Relaxed structures from a DFT study of H2O adsorbed on bare bixbyite In2O3(111)

They can include metastable forms and reference structures, such as a clean host or a free molecule. Learned potentials proposed many of the starting structures, and made any amorphous part.

A slab (H2In48O73), relaxed in r2SCAN+rVV10 with the first 40 atoms held:
123
Lattice="14.3236 0 0 -7.1618 12.4046 0 0 0 25" pbc="T T F"
O -0.072 6.263 5
O 1.769 9.211 5
O -1.705 9.331 5
O 3.417 6.011 5.369
O -3.668 6.436 5.37
O 0.243 12.359 5.369
O 10.505 0.03 5.508
O 8.788 2.981 5.468
O 1.933 3.287 5.507
O 5.347 3.3 5.468
O 7.343 6.12 5.468
O 9.039 9.083 5.508
In -0.003 8.268 5.784
In 6.966 1.944 5.857
In 9.152 5.06 5.857
In 5.36 5.396 5.857
In -1.804 5.543 5.966
In 3.259 8.071 5.965
In -1.462 11.191 5.966
In 10.611 2.016 6.104
In 3.6 2.203 6.105
In 1.517 5.307 6.093
In 7.268 8.181 6.105
In -3.327 8.433 6.094
In 1.802 11.065 6.093
In 0.326 2.225 6.333
In -5.4 11.005 6.333
In 5.066 11.575 6.333
O 1.904 0.682 6.372
O 12.775 1.308 6.37
O 6.798 10.41 6.373
O 5.116 0.781 6.595
O 11.085 4.04 6.595
O 5.277 7.579 6.595
O -0.346 4.232 6.854
O 3.665 9.989 6.854
O -3.326 10.585 6.854
O 1.596 7.308 7.069
O -1.633 7.364 7.07
O 0.03 10.133 7.069
O 7.222 2.195 7.956
O 5.459 5.052 7.957
O 8.808 5.155 7.958
O 10.516 1.814 8.232
O 3.471 2.384 8.235
O 7.491 8.204 8.234
O 1.93 4.866 8.366
O -3.913 8.298 8.373
O 1.977 11.642 8.369
O 0.306 1.986 8.468
O -5.597 11.147 8.472
O 5.279 11.677 8.466
In 5.348 1.288 8.753
In 12.578 1.358 8.821
In 10.527 3.989 8.752
In 5.604 7.127 8.754
In 6.852 10.219 8.827
In 2.041 0.834 8.851
In 0.001 4.131 8.976
In 7.164 4.133 8.97
In -3.584 10.339 8.976
In 3.577 10.334 8.973
In 1.736 6.906 9.118
In -2.047 7.441 9.121
In 0.306 10.453 9.118
In 8.715 1.141 9.19
In 3.798 4.283 9.18
In 8.972 6.98 9.194
O -0.315 6.273 9.488
O 1.874 8.992 9.479
O -1.571 9.533 9.483
O -1.938 3.399 9.574
O 5.183 9.032 9.579
O -3.258 12.382 9.588
O 6.825 0.062 9.712
O 10.848 5.883 9.714
O 3.803 6.462 9.705
O 5.526 3.109 9.98
O 8.868 3.216 9.987
O 7.103 6.071 9.988
O 1.624 0.937 10.907
O 12.716 0.954 10.869
O 7.129 10.543 10.877
O 0.334 4.019 11.097
O -3.841 10.093 11.099
O 3.489 10.678 11.093
O 9.039 0.684 11.346
O 3.263 4.228 11.314
O 9.204 7.49 11.354
In -0.323 6.029 11.627
O 1.547 6.953 11.566
O -1.904 7.581 11.584
In 2.089 9.091 11.613
In -1.767 9.665 11.618
O 0.359 10.258 11.579
In 7.051 0.083 11.841
In -1.545 2.957 11.83
In 10.721 6.068 11.843
In 3.706 6.245 11.838
In 5.354 9.603 11.851
In -3.838 12.253 11.859
In 11.055 0.19 11.979
In 1.822 2.776 12.013
In 8.621 9.487 11.983
In 8.956 2.872 12.087
In 5.178 3.209 12.077
In 7.355 6.326 12.089
In 14.314 -0.001 12.154
O -1.942 4.973 12.44
O 3.814 8.231 12.438
O -1.882 11.587 12.445
O 6.98 2.144 12.483
O 8.974 4.969 12.479
O 5.535 5.287 12.484
O 3.683 1.835 12.591
O 10.892 2.25 12.579
O 6.917 8.317 12.581
O 5.384 11.455 12.945
O -0.001 1.986 12.972
O -5.464 11.352 12.951
H 0.723 3.021 14.086
O 1.469 3.697 14.143
H 2.09 3.355 14.796

A slab (H2In48O73), relaxed in r2SCAN+rVV10 with the first 40 atoms held:
123
Lattice="14.3236 0 0 -7.1618 12.4046 0 0 0 25" pbc="T T F"
O -0.072 6.263 5
O 1.769 9.211 5
O -1.705 9.331 5
O 3.417 6.011 5.369
O -3.668 6.436 5.37
O 0.243 12.359 5.369
O 10.505 0.03 5.508
O 8.788 2.981 5.468
O 1.933 3.287 5.507
O 5.347 3.3 5.468
O 7.343 6.12 5.468
O 9.039 9.083 5.508
In -0.003 8.268 5.784
In 6.966 1.944 5.857
In 9.152 5.06 5.857
In 5.36 5.396 5.857
In -1.804 5.543 5.966
In 3.259 8.071 5.965
In -1.462 11.191 5.966
In 10.611 2.016 6.104
In 3.6 2.203 6.105
In 1.517 5.307 6.093
In 7.268 8.181 6.105
In -3.327 8.433 6.094
In 1.802 11.065 6.093
In 0.326 2.225 6.333
In -5.4 11.005 6.333
In 5.066 11.575 6.333
O 1.904 0.682 6.372
O 12.775 1.308 6.37
O 6.798 10.41 6.373
O 5.116 0.781 6.595
O 11.085 4.04 6.595
O 5.277 7.579 6.595
O -0.346 4.232 6.854
O 3.665 9.989 6.854
O -3.326 10.585 6.854
O 1.596 7.308 7.069
O -1.633 7.364 7.07
O 0.03 10.133 7.069
O 7.214 2.202 7.956
O 5.45 5.051 7.958
O 8.807 5.157 7.956
O 10.518 1.814 8.234
O 3.468 2.386 8.234
O 7.49 8.2 8.232
O 1.927 4.867 8.373
O -3.914 8.296 8.369
O 1.978 11.643 8.366
O 0.301 1.983 8.471
O -5.595 11.138 8.466
O 5.283 11.678 8.468
In 2.042 0.824 8.828
In 5.345 1.29 8.755
In 10.529 3.987 8.753
In 5.601 7.122 8.753
In 6.853 10.215 8.82
In 12.576 1.351 8.851
In -0.005 4.131 8.976
In 7.157 4.138 8.97
In -3.581 10.336 8.973
In 3.579 10.34 8.976
In 1.736 6.911 9.12
In -2.049 7.443 9.119
In 0.309 10.455 9.119
In 8.711 1.147 9.18
In 3.788 4.28 9.194
In 8.973 6.977 9.191
O -0.313 6.278 9.483
O 1.882 8.995 9.488
O -1.568 9.532 9.479
O -1.937 3.393 9.588
O 5.182 9.027 9.574
O -3.257 12.378 9.579
O 6.821 0.062 9.705
O 10.852 5.88 9.712
O 3.8 6.453 9.714
O 5.51 3.116 9.988
O 8.863 3.231 9.979
O 7.099 6.071 9.987
O 1.624 0.903 10.878
O 12.695 0.939 10.907
O 7.134 10.536 10.869
O 0.336 4.032 11.098
O -3.835 10.087 11.093
O 3.509 10.685 11.097
O 9.026 0.712 11.314
O 9.207 7.487 11.346
O 3.23 4.226 11.354
In -0.329 6.042 11.618
O 1.543 6.965 11.585
O -1.906 7.586 11.579
In 2.097 9.11 11.627
In -1.761 9.669 11.613
O 0.362 10.268 11.566
In 7.057 0.087 11.837
In 10.722 6.065 11.841
In 3.703 6.251 11.843
In 5.369 9.589 11.83
In -1.535 2.955 11.86
In -3.836 12.24 11.852
In 11.004 0.19 12.014
In 1.792 2.723 11.983
In 8.626 9.48 11.979
In 8.951 2.88 12.077
In 5.162 3.207 12.089
In 7.354 6.32 12.087
In 7.163 12.397 12.154
O -1.937 4.981 12.445
O 3.821 8.237 12.44
O -1.878 11.593 12.438
O 6.972 2.15 12.484
O 8.972 4.973 12.483
O 5.528 5.287 12.479
O 3.657 1.832 12.581
O 10.888 2.273 12.591
O 6.924 8.308 12.579
O -5.456 11.339 12.945
O 0.058 1.997 12.951
O 5.437 11.411 12.972
H 4.178 11.523 14.09
O 3.221 11.834 14.144
H 10.368 0.14 14.796

A slab (H2In48O73), relaxed in r2SCAN+rVV10 with the first 40 atoms held:
123
Lattice="14.3236 0 0 -7.1618 12.4046 0 0 0 25" pbc="T T F"
O -0.072 6.263 5
O 1.769 9.211 5
O -1.705 9.331 5
O 3.417 6.011 5.369
O -3.668 6.436 5.37
O 0.243 12.359 5.369
O 10.505 0.03 5.508
O 8.788 2.981 5.468
O 1.933 3.287 5.507
O 5.347 3.3 5.468
O 7.343 6.12 5.468
O 9.039 9.083 5.508
In -0.003 8.268 5.784
In 6.966 1.944 5.857
In 9.152 5.06 5.857
In 5.36 5.396 5.857
In -1.804 5.543 5.966
In 3.259 8.071 5.965
In -1.462 11.191 5.966
In 10.611 2.016 6.104
In 3.6 2.203 6.105
In 1.517 5.307 6.093
In 7.268 8.181 6.105
In -3.327 8.433 6.094
In 1.802 11.065 6.093
In 0.326 2.225 6.333
In -5.4 11.005 6.333
In 5.066 11.575 6.333
O 1.904 0.682 6.372
O 12.775 1.308 6.37
O 6.798 10.41 6.373
O 5.116 0.781 6.595
O 11.085 4.04 6.595
O 5.277 7.579 6.595
O -0.346 4.232 6.854
O 3.665 9.989 6.854
O -3.326 10.585 6.854
O 1.596 7.308 7.069
O -1.633 7.364 7.07
O 0.03 10.133 7.069
O 7.219 2.195 7.958
O 5.449 5.048 7.956
O 8.805 5.146 7.957
O 10.518 1.811 8.233
O 3.472 2.386 8.233
O 7.488 8.202 8.235
O 1.929 4.867 8.369
O -3.915 8.296 8.366
O 1.978 11.64 8.373
O 0.308 1.989 8.466
O -5.597 11.141 8.468
O 5.288 11.675 8.471
In 2.046 0.828 8.821
In 5.35 1.29 8.753
In 12.583 1.357 8.828
In 10.529 3.984 8.754
In 5.601 7.125 8.753
In 6.861 10.216 8.85
In -0.004 4.135 8.973
In 7.157 4.129 8.97
In -3.587 10.334 8.976
In 3.582 10.335 8.976
In 1.735 6.909 9.118
In -2.052 7.445 9.119
In 0.303 10.453 9.12
In 8.718 1.141 9.194
In 3.79 4.282 9.191
In 8.97 6.97 9.18
O -0.314 6.281 9.479
O 1.876 8.995 9.483
O -1.574 9.537 9.488
O -1.934 3.396 9.579
O 5.187 9.031 9.588
O -3.252 12.379 9.575
O 6.83 0.065 9.714
O 10.854 5.876 9.705
O 3.8 6.458 9.712
O 5.511 3.112 9.987
O 8.865 3.214 9.988
O 7.089 6.059 9.979
O 1.627 0.911 10.869
O 12.725 0.955 10.878
O 7.158 10.525 10.907
O 0.338 4.04 11.093
O -3.851 10.101 11.097
O 3.497 10.68 11.098
O 3.232 4.23 11.346
O 9.189 7.461 11.314
O 9.044 0.685 11.354
In -0.336 6.045 11.613
O 1.54 6.961 11.58
O -1.917 7.585 11.566
In 2.089 9.099 11.618
In -1.781 9.666 11.627
O 0.353 10.259 11.585
In 7.053 0.082 11.843
In 10.714 6.068 11.838
In 3.705 6.253 11.841
In -3.832 12.26 11.831
In -1.525 2.963 11.852
In 5.365 9.598 11.858
In 11.064 0.191 11.983
In 1.796 2.731 11.979
In 8.652 9.435 12.013
In 8.96 2.868 12.089
In 5.168 3.208 12.087
In 7.348 6.312 12.076
In 0.001 0.004 12.154
O -1.944 4.982 12.438
O 3.811 8.236 12.445
O -1.887 11.596 12.44
O 6.976 2.144 12.479
O 8.97 4.963 12.484
O 5.526 5.283 12.483
O 3.661 1.842 12.58
O 10.903 2.251 12.581
O 6.906 8.293 12.591
O 0.064 2.01 12.945
O -5.446 11.408 12.972
O 5.398 11.456 12.951
H -4.928 10.256 14.098
O -4.726 9.271 14.153
H 8.971 8.905 14.788
